Relaxed crystal structures

CaCu6O8 (Fm-3m), relaxed in r2SCAN+U:
{"group": "Fm-3m", "cell": {"a": 9.187}, "sites": [["Ca", "4a", 0, 0, 0], ["Cu", "24d", 0, 0.25, 0.25], ["O", "32f", 0.1452, 0.1452, 0.1452]]}
